Relaxed surfaces of Cr3C2 (Cmcm)

Miller indices refer to the conventional cell with roughly a = 2.8 Å, b = 9.2 Å, c = 6.8 Å. A slab's termination, or an adsorbate's site, needn't be the most stable one. Unless it was free, the lattice is the bulk crystal's, which may come from another functional.

A (011) slab (16 C and 24 Cr atoms), relaxed in RPBE:
40
Lattice="2.8323 0 0 0 11.5696 0 0 0 24.9735" pbc="T T F"
Cr 1.416 5.215 7.432
Cr 0 2.324 7.527
C 1.416 1.121 7.801
Cr 0 11.214 8.048
C 1.416 9.821 8.129
C 0 4.178 8.185
C 1.416 6.961 8.493
Cr 0 8.501 8.563
Cr 0 5.896 9.313
Cr 1.416 3.414 9.465
Cr 0 1.111 9.853
Cr 1.416 10.219 10.14
Cr 1.416 7.68 10.716
C 1.416 0.45 11.018
C 0 3.34 11.04
C 0 6.338 11.211
C 0 9.224 11.17
Cr 1.416 4.952 11.541
Cr 1.416 2.264 11.847
Cr 0 11.23 12.198
Cr 1.416 9.126 12.775
Cr 0 6.523 13.127
Cr 0 3.835 13.433
C 1.416 2.449 13.763
C 1.416 11.132 13.803
C 1.416 5.447 13.933
C 0 8.337 13.955
Cr 0 1.107 14.258
Cr 0 10.138 14.833
Cr 1.416 7.676 15.12
Cr 0 5.374 15.508
Cr 1.416 2.891 15.66
Cr 1.416 0.287 16.411
C 0 1.826 16.48
C 1.416 4.609 16.788
C 0 10.536 16.844
Cr 1.416 9.142 16.926
C 0 7.666 17.172
Cr 1.416 6.463 17.447
Cr 0 3.572 17.541

A (011) slab with H added as an adsorbate (48 C, 72 Cr and 1 H atoms), relaxed in RPBE with the first 60 atoms held:
121
Lattice="8.497 0 0 0 11.5696 0 0 0 24.9735" pbc="T T F"
Cr 1.416 5.215 6.182
Cr 4.248 5.215 6.182
Cr 7.081 5.215 6.182
Cr 0 2.324 6.277
Cr 2.832 2.324 6.277
Cr 5.665 2.324 6.277
C 1.416 1.121 6.551
C 4.248 1.121 6.551
C 7.081 1.121 6.551
Cr 0 11.214 6.798
Cr 2.832 11.214 6.798
Cr 5.665 11.214 6.798
C 0 4.178 6.935
C 2.832 4.178 6.935
C 5.665 4.178 6.935
C 1.416 9.821 6.879
C 4.248 9.821 6.879
C 7.081 9.821 6.879
C 1.416 6.961 7.243
C 4.248 6.961 7.243
C 7.081 6.961 7.243
Cr 0 8.501 7.313
Cr 2.832 8.501 7.313
Cr 5.665 8.501 7.313
Cr 0 5.896 8.063
Cr 2.832 5.896 8.063
Cr 5.665 5.896 8.063
Cr 1.416 3.414 8.215
Cr 4.248 3.414 8.215
Cr 7.081 3.414 8.215
Cr 0 1.111 8.603
Cr 2.832 1.111 8.603
Cr 5.665 1.111 8.603
Cr 1.416 10.219 8.89
Cr 4.248 10.219 8.89
Cr 7.081 10.219 8.89
Cr 1.416 7.68 9.466
Cr 4.248 7.68 9.466
Cr 7.081 7.68 9.466
C 1.416 0.45 9.768
C 4.248 0.45 9.768
C 7.081 0.45 9.768
C 0 3.34 9.79
C 2.832 3.34 9.79
C 5.665 3.34 9.79
C 0 9.224 9.92
C 2.832 9.224 9.92
C 5.665 9.224 9.92
C 0 6.338 9.961
C 2.832 6.338 9.961
C 5.665 6.338 9.961
Cr 1.416 4.952 10.291
Cr 4.248 4.952 10.291
Cr 7.081 4.952 10.291
Cr 1.416 2.264 10.597
Cr 4.248 2.264 10.597
Cr 7.081 2.264 10.597
Cr 0 11.23 10.948
Cr 2.832 11.23 10.948
Cr 5.665 11.23 10.948
Cr 1.416 9.14 11.531
Cr 4.234 9.128 11.512
Cr 7.096 9.128 11.512
Cr 2.839 6.513 11.887
Cr 5.665 6.495 11.874
Cr 8.491 6.513 11.887
Cr 2.835 3.836 12.182
Cr 5.665 3.839 12.207
Cr 8.495 3.836 12.182
C 1.416 2.446 12.497
C 4.252 2.452 12.523
C 7.077 2.452 12.523
C 4.244 11.127 12.546
C 7.085 11.127 12.546
C 1.416 11.123 12.599
C 4.251 5.445 12.719
C 7.078 5.445 12.719
C 1.416 5.456 12.705
C 0.012 8.329 12.701
C 2.82 8.329 12.701
C 5.665 8.344 12.656
Cr 2.84 1.106 13.011
Cr 5.665 1.097 12.996
Cr 8.489 1.106 13.011
Cr 2.859 10.112 13.593
Cr 5.665 10.14 13.581
Cr 8.471 10.112 13.593
Cr 4.29 7.653 13.822
Cr 7.039 7.653 13.822
Cr 1.416 7.692 13.876
Cr 5.665 5.339 14.307
Cr 2.843 5.363 14.284
Cr 8.486 5.363 14.284
Cr 1.416 2.92 14.384
Cr 4.271 2.891 14.431
Cr 7.059 2.891 14.431
Cr 1.416 0.289 15.137
C 2.838 1.793 15.136
C 8.492 1.793 15.136
Cr 4.277 0.266 15.158
Cr 7.052 0.266 15.158
C 5.665 1.827 15.335
C 5.665 7.491 15.474
C 4.207 4.574 15.63
C 7.122 4.574 15.63
C 1.416 4.663 15.553
C 2.837 10.527 15.585
C 5.665 10.468 15.629
C 8.492 10.527 15.585
Cr 4.199 9.132 15.677
Cr 7.13 9.132 15.677
Cr 1.416 9.138 15.773
Cr 4.218 6.48 16.164
Cr 7.112 6.48 16.164
Cr 1.416 6.572 16.196
Cr 0.128 3.479 16.303
Cr 2.704 3.479 16.303
Cr 5.665 3.58 16.354
C 2.854 7.785 16.354
C 8.476 7.785 16.354
H 1.416 3.135 17.544

A (011) slab with H added as an adsorbate (48 C, 72 Cr and 1 H atoms), relaxed in RPBE with the first 60 atoms held:
121
Lattice="8.497 0 0 0 11.5696 0 0 0 24.9735" pbc="T T F"
Cr 1.416 5.215 6.182
Cr 4.248 5.215 6.182
Cr 7.081 5.215 6.182
Cr 0 2.324 6.277
Cr 2.832 2.324 6.277
Cr 5.665 2.324 6.277
C 1.416 1.121 6.551
C 4.248 1.121 6.551
C 7.081 1.121 6.551
Cr 0 11.214 6.798
Cr 2.832 11.214 6.798
Cr 5.665 11.214 6.798
C 0 4.178 6.935
C 2.832 4.178 6.935
C 5.665 4.178 6.935
C 1.416 9.821 6.879
C 4.248 9.821 6.879
C 7.081 9.821 6.879
C 1.416 6.961 7.243
C 4.248 6.961 7.243
C 7.081 6.961 7.243
Cr 0 8.501 7.313
Cr 2.832 8.501 7.313
Cr 5.665 8.501 7.313
Cr 0 5.896 8.063
Cr 2.832 5.896 8.063
Cr 5.665 5.896 8.063
Cr 1.416 3.414 8.215
Cr 4.248 3.414 8.215
Cr 7.081 3.414 8.215
Cr 0 1.111 8.603
Cr 2.832 1.111 8.603
Cr 5.665 1.111 8.603
Cr 1.416 10.219 8.89
Cr 4.248 10.219 8.89
Cr 7.081 10.219 8.89
Cr 1.416 7.68 9.466
Cr 4.248 7.68 9.466
Cr 7.081 7.68 9.466
C 1.416 0.45 9.768
C 4.248 0.45 9.768
C 7.081 0.45 9.768
C 0 3.34 9.79
C 2.832 3.34 9.79
C 5.665 3.34 9.79
C 0 9.224 9.92
C 2.832 9.224 9.92
C 5.665 9.224 9.92
C 0 6.338 9.961
C 2.832 6.338 9.961
C 5.665 6.338 9.961
Cr 1.416 4.952 10.291
Cr 4.248 4.952 10.291
Cr 7.081 4.952 10.291
Cr 1.416 2.264 10.597
Cr 4.248 2.264 10.597
Cr 7.081 2.264 10.597
Cr 0 11.23 10.948
Cr 2.832 11.23 10.948
Cr 5.665 11.23 10.948
Cr 1.409 9.133 11.522
Cr 4.248 9.127 11.51
Cr 7.088 9.133 11.522
Cr 0 6.507 11.893
Cr 2.839 6.501 11.884
Cr 5.658 6.501 11.884
Cr 0 3.837 12.18
Cr 2.837 3.843 12.201
Cr 5.66 3.843 12.201
C 1.42 2.449 12.509
C 4.248 2.448 12.519
C 7.077 2.449 12.509
C 4.248 11.13 12.532
C 1.412 11.129 12.576
C 7.085 11.129 12.576
C 4.248 5.44 12.721
C 1.418 5.451 12.717
C 7.079 5.451 12.717
C 0 8.323 12.693
C 2.835 8.34 12.672
C 5.662 8.34 12.672
Cr 0 1.109 13.017
Cr 2.835 1.097 13.006
Cr 5.662 1.097 13.006
Cr 0 10.101 13.594
Cr 2.855 10.133 13.579
Cr 5.642 10.133 13.579
Cr 4.248 7.633 13.846
Cr 1.455 7.677 13.842
Cr 7.042 7.677 13.842
Cr 0 5.375 14.305
Cr 2.823 5.364 14.306
Cr 5.674 5.364 14.306
Cr 1.459 2.896 14.403
Cr 4.248 2.882 14.428
Cr 7.038 2.896 14.403
Cr 1.433 0.276 15.148
Cr 7.064 0.276 15.148
C 0 1.81 15.114
Cr 4.248 0.259 15.172
C 2.845 1.799 15.233
C 5.652 1.799 15.233
C 1.389 4.592 15.598
C 4.248 4.572 15.596
C 7.108 4.592 15.598
C 2.806 7.545 15.598
C 5.691 7.545 15.598
Cr 4.248 9.127 15.632
C 0 10.525 15.572
C 2.828 10.485 15.619
C 5.669 10.485 15.619
Cr 1.377 9.13 15.709
Cr 7.12 9.13 15.709
Cr 4.248 6.419 16.195
Cr 1.36 6.511 16.178
Cr 7.137 6.511 16.178
Cr 0 3.462 16.293
Cr 2.808 3.552 16.337
Cr 5.689 3.552 16.337
C 0 7.816 16.497
H 0 3.154 17.92

A (011) slab (48 C and 72 Cr atoms), relaxed in RPBE with the first 60 atoms held:
120
Lattice="8.497 0 0 0 11.5696 0 0 0 24.9735" pbc="T T F"
Cr 1.416 5.215 6.182
Cr 4.248 5.215 6.182
Cr 7.081 5.215 6.182
Cr 0 2.324 6.277
Cr 2.832 2.324 6.277
Cr 5.665 2.324 6.277
C 1.416 1.121 6.551
C 4.248 1.121 6.551
C 7.081 1.121 6.551
Cr 0 11.214 6.798
Cr 2.832 11.214 6.798
Cr 5.665 11.214 6.798
C 0 4.178 6.935
C 2.832 4.178 6.935
C 5.665 4.178 6.935
C 1.416 9.821 6.879
C 4.248 9.821 6.879
C 7.081 9.821 6.879
C 1.416 6.961 7.243
C 4.248 6.961 7.243
C 7.081 6.961 7.243
Cr 0 8.501 7.313
Cr 2.832 8.501 7.313
Cr 5.665 8.501 7.313
Cr 0 5.896 8.063
Cr 2.832 5.896 8.063
Cr 5.665 5.896 8.063
Cr 1.416 3.414 8.215
Cr 4.248 3.414 8.215
Cr 7.081 3.414 8.215
Cr 0 1.111 8.603
Cr 2.832 1.111 8.603
Cr 5.665 1.111 8.603
Cr 1.416 10.219 8.89
Cr 4.248 10.219 8.89
Cr 7.081 10.219 8.89
Cr 1.416 7.68 9.466
Cr 4.248 7.68 9.466
Cr 7.081 7.68 9.466
C 1.416 0.45 9.768
C 4.248 0.45 9.768
C 7.081 0.45 9.768
C 0 3.34 9.79
C 2.832 3.34 9.79
C 5.665 3.34 9.79
C 0 9.224 9.92
C 2.832 9.224 9.92
C 5.665 9.224 9.92
C 0 6.338 9.961
C 2.832 6.338 9.961
C 5.665 6.338 9.961
Cr 1.416 4.952 10.291
Cr 4.248 4.952 10.291
Cr 7.081 4.952 10.291
Cr 1.416 2.264 10.597
Cr 4.248 2.264 10.597
Cr 7.081 2.264 10.597
Cr 0 11.23 10.948
Cr 2.832 11.23 10.948
Cr 5.665 11.23 10.948
Cr 1.416 9.138 11.532
Cr 4.235 9.126 11.51
Cr 7.095 9.126 11.51
Cr 2.833 6.511 11.888
Cr 5.665 6.497 11.872
Cr 8.496 6.511 11.888
Cr 2.835 3.834 12.185
Cr 5.665 3.839 12.196
Cr 8.494 3.834 12.185
C 1.416 2.45 12.511
C 4.252 2.452 12.517
C 7.078 2.452 12.517
C 4.246 11.132 12.546
C 7.083 11.132 12.546
C 1.416 11.123 12.607
C 1.416 5.447 12.713
C 4.246 5.45 12.715
C 7.083 5.45 12.715
C 0.014 8.327 12.699
C 2.818 8.327 12.699
C 5.665 8.345 12.655
Cr 2.834 1.11 13.014
Cr 5.665 1.1 13.002
Cr 8.495 1.11 13.014
Cr 2.865 10.114 13.586
Cr 5.665 10.137 13.576
Cr 8.464 10.114 13.586
Cr 4.288 7.656 13.82
Cr 7.042 7.656 13.82
Cr 1.416 7.689 13.881
Cr 0.009 5.374 14.286
Cr 2.823 5.374 14.286
Cr 5.665 5.371 14.293
Cr 1.416 2.909 14.409
Cr 4.264 2.896 14.421
Cr 7.065 2.896 14.421
Cr 1.416 0.263 15.128
Cr 4.268 0.264 15.155
Cr 7.061 0.264 15.155
C 2.838 1.788 15.181
C 8.492 1.788 15.181
C 5.665 1.811 15.257
C 5.665 7.507 15.477
C 1.416 4.635 15.626
C 4.223 4.606 15.586
C 7.107 4.606 15.586
C -0.001 10.518 15.58
C 2.833 10.518 15.58
C 5.665 10.472 15.628
Cr 4.202 9.132 15.674
Cr 7.127 9.132 15.674
Cr 1.416 9.125 15.767
Cr 4.229 6.488 16.173
Cr 7.101 6.488 16.173
Cr 1.416 6.556 16.224
Cr 0.02 3.485 16.27
Cr 2.813 3.485 16.27
Cr 5.665 3.598 16.32
C 2.852 7.776 16.347
C 8.478 7.776 16.347
